Relaxed crystal structures

Ir2S2BrCl (Pmm2), relaxed in r2SCAN+rVV10:
{"group": "Pmm2", "cell": {"a": 3.558, "b": 4.608, "c": 7.635}, "sites": [["Ir", "1a", 0, 0, 0], ["Ir", "1d", 0.5, 0.5, 0.266], ["S", "1b", 0, 0.5, 0.0692], ["S", "1c", 0.5, 0, 0.1961], ["Br", "1b", 0, 0.5, 0.5032], ["Cl", "1c", 0.5, 0, 0.7838]]}

IrSCl3 (C2), relaxed in r2SCAN+rVV10:
{"group": "C2", "cell": {"a": 6.092, "b": 10.474, "c": 7.638, "beta": 92.2}, "sites": [["Ir", "2a", 0, 0.168, 0], ["Ir", "2a", 0, 0.8271, 0], ["S", "4c", 0.1734, 0.3285, 0.1534], ["Cl", "4c", 0.1518, -0.008, 0.1772], ["Cl", "4c", 0.1857, 0.6705, 0.1711], ["Cl", "4c", 0.2508, 0.2619, 0.4006]]}

IrSCl3 (P21), relaxed in r2SCAN+rVV10:
{"group": "P2_1", "cell": {"a": 6.047, "b": 10.447, "c": 7.94, "beta": 105.17}, "sites": [["Ir", "2a", 0.2428, 0.833, -0.004], ["Ir", "2a", 0.2446, 0.1615, 0.016], ["S", "2a", 0.1386, -0.0072, 0.1566], ["S", "2a", 0.1318, 0.3261, 0.1587], ["Cl", "2a", 0.3537, 0.9736, 0.4034], ["Cl", "2a", 0.1354, 0.2775, 0.4109], ["Cl", "2a", 0.3389, -0.0027, 0.8257], ["Cl", "2a", 0.8632, 0.1702, 0.8326], ["Cl", "2a", 0.6257, 0.1737, 0.1828], ["Cl", "2a", 0.3589, 0.3225, 0.8342]]}

IrSCl3 (Cm), relaxed in r2SCAN+rVV10:
{"group": "Cm", "cell": {"a": 6.105, "b": 10.401, "c": 7.666, "beta": 106.46}, "sites": [["Ir", "4b", 0, 0.1703, 0], ["S", "4b", 0.2228, 0.3345, 0.1448], ["Cl", "4b", 0.3718, 0.2968, 0.4148], ["Cl", "2a", 0.2024, 0, 0.1777], ["Cl", "2a", 0.7851, 0, 0.803], ["Cl", "4b", 0.7694, 0.3287, 0.8134]]}
